Relaxed surfaces of Si2N4C (Aea2)

Miller indices refer to the conventional cell with roughly a = 5.5 Å, b = 13.7 Å, c = 4.8 Å. A slab's termination, or an adsorbate's site, needn't be the most stable one. Unless it was free, the lattice is the bulk crystal's, which may come from another functional.

A (100) slab (4 C, 16 N and 8 Si atoms), relaxed in r2SCAN:
28
Lattice="4.8502 0 0 -2.4251 6.9629 0 0 0 23.2974" pbc="T T F"
N 0.53 4.03 6.932
N -1.644 5.909 7.212
C 0.987 0.145 7.332
N 1.122 1.324 7.44
Si -0.963 4.409 7.384
Si 1.251 2.955 7.974
N 2.937 3.284 8.247
N 0.531 3.025 9.584
Si 3.699 2.677 9.707
N 3.41 1.014 9.89
C 1.041 6.806 10.184
N 1.041 5.633 10.463
Si 1.277 3.977 10.813
N 2.951 3.594 10.976
N 0.526 3.594 12.322
Si -1.149 3.977 12.485
N -1.384 5.633 12.835
C -1.384 6.806 13.113
N 0.985 1.014 13.408
Si 1.273 2.677 13.59
N 2.956 3.025 13.713
N 0.512 3.284 15.05
Si 3.676 2.955 15.324
N 3.547 1.324 15.857
Si 1.462 4.409 15.913
C 3.412 0.145 15.965
N 0.781 5.909 16.085
N 2.955 4.03 16.365

A (111) slab (6 C, 24 N and 12 Si atoms), relaxed in r2SCAN with the first 14 atoms held:
42
Lattice="7.3094 0 0 1.6092 7.1954 0 0 0 23.3711" pbc="T T F"
N 3.079 0.571 10.371
Si 1.671 1.571 10.375
N 2.128 3.132 10.833
N 6.017 3.08 11.034
Si 6.12 1.394 11.057
C 2.225 4.254 11.255
C 5.88 4.254 11.255
N 0.441 0.934 11.398
N 5.782 5.439 11.434
N 2.362 5.386 11.635
Si 5.325 7.024 11.796
N 5.125 0.704 12.281
Si 2.465 6.847 12.478
N 4.096 7.081 13
N 6.266 2.449 7.07
N 4.676 4.873 7.089
C 5.073 5.98 7.418
N 1.641 7.015 7.441
Si 4.98 3.288 7.504
N 5.427 7.093 7.679
C 1.687 5.881 7.816
Si 6.892 1.35 8.149
N 1.708 4.709 8.146
N 3.692 2.596 8.364
Si 2.148 3.248 8.714
N 1.072 1.959 8.813
Si 4.086 0.949 9.018
N 5.742 0.937 9.412
N 8.753 6.722 13.794
Si 5.754 0.486 13.939
N 2.461 4.243 14.443
N 6.117 2.04 14.495
C 2.67 3.071 14.672
Si 2.834 0.196 14.751
N 2.934 1.899 14.824
N 6.127 6.878 14.805
C 5.906 3.091 15.041
Si 2.128 5.776 15.274
N 5.694 4.176 15.542
Si 6.677 5.535 15.68
N 3.497 6.546 15.749
N 8.142 5.515 16.287

A (011) slab (6 C, 24 N and 12 Si atoms), relaxed in r2SCAN with the first 16 atoms held:
42
Lattice="5.4684 0 0 0 7.3732 0 0 0 27.0242" pbc="T T F"
Si 3.265 7.22 11.004
Si 0.531 1.1 11.44
N 0.157 2.723 11.723
C 0 3.839 12.144
N 5.312 4.974 12.507
N 3.422 7.007 12.705
N 0.687 0.21 12.906
Si 4.937 6.422 13.294
Si 2.203 0.303 13.73
N 2.578 1.926 14.013
C 2.734 3.041 14.434
N 2.891 4.177 14.797
N 4.781 6.209 14.995
N 2.047 6.786 15.196
Si 3.265 5.624 15.584
Si 0.531 6.878 16.021
Si 4.837 2.582 7.483
N 4.623 4.206 7.743
C 4.901 5.374 7.811
N 5.159 6.546 7.844
N 3.611 1.57 8.211
N 0.656 1.72 8.273
Si 4.936 0.567 8.77
Si 2.163 1.97 9.088
N 2.166 3.634 9.406
C 2.548 4.695 9.823
N 2.906 5.792 10.161
N 4.811 0.346 10.44
N 2.052 1.021 10.55
N 0.184 1.119 16.316
C 5.445 2.272 16.599
N 5.233 3.434 16.812
N 3.421 5.478 17.259
N 0.671 5.943 17.471
Si 4.909 4.782 17.836
Si 2.122 5.724 18.378
N 2.44 7.166 19.269
N 4.674 4.292 19.433
N 1.947 4.395 19.408
C 2.802 0.839 19.698
Si 3.264 3.486 19.708
N 3.194 1.898 20.184
